Relaxed structures: P63/mmc AuSn(0001) on C2/c GdNbO4(010)

5 cells of AuSn(0001) on 3 of GdNbO4(010), with [1-100] along [102]; the film is strained by +2.8% and −2.9% in the plane and +0.5% along its normal. The learned potential PET-MAD placed the film on the substrate, for up to three pairs of terminations. DFT then relaxed up to 6 Å on each side of the interface, with the rest of the substrate held and the rest of the film rigid, and the same atoms of each slab alone.

The strained slab of P63/mmc AuSn(0001) alone (25 Au and 25 Sn atoms), relaxed in r2SCAN+rVV10:
50
Lattice="5.4927 5.3099 0 -9.7922 5.3099 0 0 0 25.6" pbc="T T F"
Sn -1.136 1.642 6.837
Sn -2.706 9.196 6.87
Sn 0.142 6.011 7.02
Sn -6.917 8.008 7.028
Sn -3.997 4.853 7.082
Au 0.473 3.493 7.931
Au -2.281 6.767 7.913
Au -5.102 9.823 7.891
Au -3.456 2.367 7.974
Au -6.423 5.555 8.015
Au 0.938 1.002 9.173
Au -1.852 4.299 9.191
Au 2.32 5.183 9.181
Au -4.66 7.399 9.188
Au -0.401 8.388 9.181
Sn -1.403 1.736 10.581
Sn 2.77 2.772 10.623
Sn -4.206 4.924 10.637
Sn -0.018 5.961 10.636
Sn -2.839 9.154 10.605
Au 1.035 1.015 12.014
Au -1.784 4.201 12.014
Au 2.372 5.263 12.014
Au -4.602 7.387 12.014
Au -0.446 8.449 12.014
Sn -3.555 2.422 13.418
Sn 0.601 3.484 13.418
Sn -6.373 5.608 13.418
Sn -2.217 6.67 13.418
Sn -5.036 9.856 13.418
Au 1.03 1.014 14.825
Au -1.788 4.2 14.825
Au 2.367 5.262 14.825
Au -4.606 7.386 14.825
Au -0.451 8.448 14.825
Sn -1.345 1.73 16.258
Sn 2.811 2.792 16.258
Sn -4.163 4.916 16.258
Sn -0.007 5.978 16.258
Sn -2.826 9.164 16.258
Au -1.76 4.199 17.708
Au 2.396 5.261 17.708
Au -8.734 6.323 17.708
Au -4.578 7.385 17.708
Au -0.423 8.447 17.708
Sn -3.527 2.419 18.91
Sn 0.629 3.481 18.91
Sn -6.345 5.605 18.91
Sn -2.19 6.667 18.91
Sn -5.008 9.853 18.91

The interface (25 Au, 24 Gd, 24 Nb, 96 O and 25 Sn atoms), relaxed in r2SCAN+rVV10:
194
Lattice="5.4927 5.3099 0 -9.7922 5.3099 0 0 0 50.4" pbc="T T F"
O -4.947 4.219 7.327
O 0.148 4.219 7.327
O -6.989 6.413 7.326
O -1.894 6.413 7.326
O 3.201 6.413 7.326
O -4.549 9.529 7.327
Gd -3.622 2.656 8.313
Gd 1.473 2.656 8.313
Gd -3.224 7.966 8.313
Nb -5.971 5.312 8.372
Nb -0.876 5.312 8.372
Nb 4.219 5.312 8.372
O -0.046 1.275 9.193
O -7.194 4.035 9.188
O -2.099 4.035 9.188
O 2.996 4.035 9.188
O -4.743 6.585 9.193
O 0.352 6.585 9.193
O -4.59 3.988 10.004
O 0.505 3.988 10.004
O -7.348 6.632 10.003
O -2.253 6.632 10.003
O 2.842 6.632 10.003
O -4.192 9.298 10.004
Nb -8.519 5.311 10.774
Nb -3.424 5.311 10.774
Nb 1.671 5.312 10.774
Gd -1.073 2.656 11.017
Gd -5.771 7.965 11.017
Gd -0.675 7.966 11.017
O 0.057 0.846 11.893
O -7.301 4.465 11.89
O -2.206 4.465 11.89
O 2.889 4.465 11.89
O -4.641 6.155 11.893
O 0.454 6.156 11.893
O -2.429 1.815 12.767
O -4.816 3.495 12.767
O 0.279 3.495 12.767
O -7.126 7.125 12.767
O -2.031 7.125 12.767
O -4.418 8.805 12.767
Gd -5.971 5.31 13.662
Gd -0.876 5.31 13.662
Gd 4.219 5.31 13.662
Nb -3.622 2.655 13.909
Nb 1.473 2.655 13.909
Nb -3.225 7.965 13.909
O 0.322 1.356 14.729
O -2.472 3.954 14.729
O 2.623 3.954 14.729
O -4.375 6.666 14.729
O 0.72 6.666 14.729
O -2.074 9.264 14.729
O -2.226 1.356 15.434
O -5.019 3.954 15.434
O 0.076 3.954 15.434
O -6.923 6.665 15.434
O -1.828 6.666 15.434
O -4.621 9.264 15.434
Nb -1.075 2.655 16.255
Nb -5.772 7.965 16.255
Nb -0.677 7.965 16.255
Gd -8.518 5.31 16.502
Gd -3.424 5.31 16.502
Gd 1.671 5.31 16.502
O 0.119 1.815 17.397
O -2.268 3.495 17.397
O 2.826 3.495 17.397
O -4.579 7.125 17.397
O 0.517 7.125 17.397
O -1.871 8.805 17.397
O -4.777 4.47 18.274
O 0.318 4.47 18.274
O -7.165 6.15 18.274
O -2.07 6.15 18.274
O 3.025 6.15 18.274
O -4.38 9.78 18.274
Gd -3.622 2.655 19.169
Gd 1.473 2.655 19.169
Gd -3.225 7.965 19.169
Nb -5.971 5.31 19.416
Nb -0.876 5.31 19.416
Nb 4.219 5.31 19.416
O -0.123 1.299 20.237
O -7.122 4.01 20.237
O -2.027 4.011 20.237
O 3.068 4.011 20.237
O -4.82 6.609 20.237
O 0.275 6.609 20.237
O -4.574 4.011 20.941
O 0.521 4.011 20.941
O -7.368 6.609 20.941
O -2.273 6.609 20.941
O 2.822 6.609 20.941
O -4.176 9.321 20.941
Nb -8.518 5.31 21.762
Nb -3.424 5.31 21.762
Nb 1.671 5.31 21.762
Gd -1.075 2.655 22.009
Gd -5.772 7.965 22.009
Gd -0.677 7.965 22.009
O 0.08 0.84 22.904
O -7.325 4.47 22.904
O -2.23 4.47 22.904
O 2.865 4.47 22.904
O -4.617 6.15 22.904
O 0.478 6.15 22.904
O -2.416 1.81 23.795
O -4.804 3.51 23.77
O 0.29 3.51 23.781
O -7.125 7.117 23.785
O -2.028 7.117 23.781
O -4.415 8.814 23.788
Gd -5.965 5.317 24.673
Gd -0.861 5.318 24.674
Gd 4.231 5.316 24.686
Nb -3.614 2.673 24.917
Nb 1.483 2.666 24.922
Nb -3.212 7.974 24.922
O 0.288 1.391 25.713
O 2.689 3.935 25.717
O -2.412 3.951 25.727
O -4.401 6.68 25.727
O 0.704 6.691 25.698
O -2.013 9.251 25.698
O -4.898 3.972 26.444
O -2.284 1.37 26.517
O 0.172 3.997 26.473
O -6.992 6.67 26.495
O -1.907 6.665 26.478
O -4.487 9.25 26.478
Nb -1.056 2.695 27.246
Nb -5.731 7.954 27.239
Nb -0.649 7.979 27.212
Gd -8.505 5.322 27.506
Gd -3.408 5.311 27.457
Gd 1.697 5.316 27.503
O 0.011 1.755 28.335
O 3.132 3.716 28.333
O -2.075 3.729 28.438
O -4.761 6.878 28.437
O 0.355 6.978 28.354
O -1.606 9.027 28.353
Sn 1.855 4.655 30.736
Sn -9.146 5.552 30.721
Sn -2.197 3.506 30.839
Sn -5.104 6.774 30.816
Sn -0.934 7.747 30.789
Au -1.728 1.006 31.847
Au 2.26 2.191 31.847
Au -4.634 4.264 31.751
Au -0.499 5.304 31.968
Au -3.301 8.44 31.976
Sn -7.033 4.971 33.346
Sn -0.005 2.817 33.428
Sn 1.316 7.059 33.355
Sn -5.701 9.24 33.376
Sn -2.866 6.005 33.474
Au -4.62 4.222 34.696
Au -1.797 1.062 34.752
Au -0.427 5.319 34.795
Au -7.397 7.413 34.753
Au -3.25 8.516 34.791
Sn -2.189 3.509 36.167
Sn 1.967 4.571 36.167
Sn -9.162 5.633 36.167
Sn -5.007 6.694 36.167
Sn -0.851 7.757 36.167
Au -1.756 1.04 37.572
Au -4.574 4.226 37.572
Au -0.418 5.288 37.572
Au -7.392 7.412 37.572
Au -3.237 8.473 37.572
Sn 0.02 2.819 39.014
Sn -6.954 4.943 39.014
Sn -2.798 6.005 39.014
Sn 1.357 7.067 39.014
Sn -5.616 9.191 39.014
Au -1.736 1.04 40.372
Au -4.554 4.226 40.372
Au -0.399 5.288 40.372
Au -7.372 7.412 40.372
Au -3.217 8.474 40.372
Sn -2.202 3.509 42.017
Sn 1.953 4.571 42.017
Sn -9.176 5.633 42.017
Sn -5.021 6.695 42.017
Sn -0.865 7.757 42.017
Au -1.785 1.041 43.186
Au -4.603 4.226 43.186
Au -0.448 5.289 43.186
Au -7.421 7.412 43.186
Au -3.266 8.475 43.186

The strained slab of P63/mmc AuSn(0001) alone (25 Au and 25 Sn atoms), relaxed in r2SCAN+rVV10:
50
Lattice="5.4927 5.3099 0 -9.7922 5.3099 0 0 0 25.6" pbc="T T F"
Sn -2.195 3.572 6.522
Sn 1.96 4.634 6.522
Sn -9.169 5.696 6.522
Sn -5.013 6.758 6.522
Sn -0.859 7.82 6.522
Au -1.758 1.116 7.784
Au -4.576 4.302 7.784
Au -0.421 5.364 7.785
Au -7.394 7.488 7.784
Au -3.239 8.55 7.785
Sn 0.003 2.894 9.207
Sn -6.971 5.018 9.207
Sn -2.815 6.08 9.207
Sn 1.34 7.142 9.207
Sn -5.634 9.266 9.207
Au -1.75 1.109 10.648
Au -4.568 4.294 10.648
Au -0.412 5.356 10.648
Au -7.386 7.48 10.648
Au -3.231 8.542 10.648
Sn -2.16 3.547 12.037
Sn 1.996 4.609 12.037
Sn -9.134 5.671 12.037
Sn -4.978 6.733 12.037
Sn -0.823 7.795 12.037
Au -1.727 1.078 13.441
Au -4.545 4.264 13.441
Au -0.39 5.326 13.441
Au -7.364 7.45 13.441
Au -3.208 8.512 13.441
Sn 0.049 2.858 14.884
Sn -6.925 4.981 14.884
Sn -2.769 6.044 14.884
Sn 1.386 7.106 14.884
Sn -5.588 9.229 14.884
Au -1.707 1.078 16.241
Au -4.525 4.264 16.241
Au -0.37 5.326 16.241
Au -7.344 7.45 16.241
Au -3.188 8.512 16.241
Sn -2.174 3.548 17.886
Sn 1.982 4.61 17.886
Sn -9.148 5.672 17.886
Sn -4.992 6.734 17.886
Sn -0.836 7.796 17.886
Au -1.756 1.079 19.055
Au -4.574 4.265 19.055
Au -0.419 5.327 19.055
Au -7.393 7.451 19.055
Au -3.237 8.513 19.055
